Relaxed structures: Fm-3m Pd(111) on Pm-3m NdCd(111)

4 cells of Pd(111) on 1 of NdCd(111), with [01-1] along [10-1]; the film is strained by −1.9% and −1.9% in the plane and +2.1% along its normal. The learned potential PET-MAD placed the film on the substrate, for up to three pairs of terminations. DFT then relaxed up to 6 Å on each side of the interface, with the rest of the substrate held and the rest of the film rigid, and the same atoms of each slab alone.

The interface (Cd6Nd6Pd24), relaxed in r2SCAN+rVV10:
36
Lattice="5.4061 0 0 -2.7031 4.6818 0 0 0 40.32" pbc="T T F"
Cd -0.004 3.111 7.446
Nd 2.697 1.55 8.276
Cd 2.694 4.673 9.223
Nd -0.005 3.118 10.621
Cd 2.702 1.562 11.639
Nd 0 0 12.876
Cd 0 3.121 13.979
Nd 2.719 1.561 15.232
Cd 0.019 0.002 15.983
Nd 0.023 3.129 17.402
Cd 2.73 1.572 19.016
Nd 0.021 0.015 19.184
Pd 0.02 3.142 20.19
Pd 1.384 0.817 21.396
Pd 4.056 0.813 21.405
Pd 2.717 3.124 21.398
Pd -1.293 3.906 23.639
Pd 0.045 1.587 23.652
Pd 2.748 1.572 23.73
Pd 1.384 3.906 23.654
Pd 0.042 0.016 25.957
Pd 2.744 0.009 25.971
Pd -1.304 2.361 25.971
Pd 1.388 2.36 25.972
Pd 1.379 0.805 28.256
Pd 4.082 0.805 28.256
Pd 0.028 3.146 28.256
Pd 2.731 3.146 28.256
Pd 0.032 1.584 30.529
Pd 2.735 1.584 30.529
Pd -1.32 3.925 30.529
Pd 1.383 3.925 30.529
Pd 0.03 0.026 32.83
Pd 2.733 0.026 32.83
Pd -1.321 2.367 32.83
Pd 1.382 2.367 32.83

The strained slab of Fm-3m Pd(111) alone (Pd24), relaxed in r2SCAN+rVV10:
24
Lattice="5.4061 0 0 -2.7031 4.6818 0 0 0 25.6" pbc="T T F"
Pd 1.417 0.793 7.066
Pd 4.12 0.793 7.066
Pd 0.065 3.133 7.067
Pd 2.768 3.134 7.066
Pd 0.054 1.579 9.366
Pd 2.757 1.579 9.366
Pd -1.297 3.92 9.366
Pd 1.406 3.92 9.366
Pd 0.05 0.022 11.649
Pd 2.753 0.022 11.65
Pd -1.302 2.363 11.65
Pd 1.401 2.362 11.65
Pd 1.395 0.807 13.934
Pd 4.098 0.807 13.934
Pd 0.044 3.148 13.934
Pd 2.747 3.148 13.934
Pd 0.047 1.587 16.206
Pd 2.75 1.587 16.206
Pd -1.304 3.928 16.206
Pd 1.399 3.928 16.206
Pd 0.046 0.029 18.507
Pd 2.749 0.029 18.507
Pd -1.306 2.37 18.507
Pd 1.397 2.37 18.507

The interface (Cd6Nd6Pd24), relaxed in r2SCAN+rVV10:
36
Lattice="5.4061 0 0 -2.7031 4.6818 0 0 0 40.32" pbc="T T F"
Nd 2.694 4.669 7.356
Cd -0.008 3.112 8.442
Nd 2.696 1.553 9.52
Cd 2.7 4.681 10.619
Nd -0.003 3.118 11.834
Cd 2.703 1.561 12.993
Nd 0 0 14.097
Cd 0.009 3.118 15.234
Nd 2.701 1.564 16.187
Cd 5.4 0.009 17.595
Nd 0.011 3.123 19.061
Cd 2.712 1.563 19.289
Pd 0.01 0.001 20.413
Pd -1.336 2.349 21.474
Pd 1.353 2.348 21.48
Pd 0.007 4.676 21.474
Pd 1.355 0.765 23.715
Pd 4.09 0.768 23.706
Pd 2.725 3.139 23.715
Pd 0.023 3.116 23.759
Pd 0.004 1.563 26.027
Pd 2.71 1.565 26.018
Pd -1.348 3.908 26.029
Pd 1.359 3.91 26.027
Pd 2.685 0.02 28.315
Pd 5.388 0.02 28.315
Pd 1.333 2.361 28.315
Pd 4.036 2.361 28.315
Pd 1.337 0.799 30.587
Pd 4.04 0.799 30.587
Pd -0.014 3.14 30.587
Pd 2.689 3.14 30.587
Pd -0.016 1.582 32.888
Pd 2.687 1.582 32.888
Pd -1.367 3.923 32.888
Pd 1.336 3.923 32.888
